Relaxed point defects in FeNiP6 (Pn-3)

Each is one defect in a periodic cell, named by the atoms that it adds and removes. Nearby atoms may have rearranged, and its site needn't be the most stable one. Unless it was free, the lattice is the bulk crystal's, which may come from another functional.

One interstitial He atom (Fe4HeNi4P24), relaxed in r2SCAN with the lattice free:
33
Lattice="7.734 0 0 7.734 7.734 0 7.734 0 7.734" pbc="T T T"
He 0 0 0
P 2.702 1.124 0.039
P 12.766 6.61 0.039
P 7.773 2.702 1.124
P 7.695 5.032 1.124
P 10.48 3.83 1.169
P 12.722 3.904 1.169
Ni 5.801 1.933 1.933
Fe 9.67 1.936 1.936
Ni 9.667 5.801 1.933
Fe 13.531 5.798 1.936
P 8.858 0.039 2.702
P 11.564 1.169 2.746
P 11.638 6.565 2.746
P 14.344 7.695 2.702
P 8.903 2.746 3.83
P 14.299 4.988 3.83
P 14.299 2.746 3.904
P 8.903 4.988 3.904
P 6.61 0.039 5.032
P 11.638 1.169 4.988
P 11.564 6.565 4.988
P 16.592 7.695 5.032
Ni 9.667 1.933 5.801
Fe 13.531 1.936 5.798
Ni 13.535 5.801 5.801
Fe 17.404 5.798 5.798
P 15.429 2.702 6.61
P 12.722 3.83 6.565
P 10.48 3.904 6.565
P 15.507 5.032 6.61
P 12.766 1.124 7.695
P 18.17 6.61 7.695
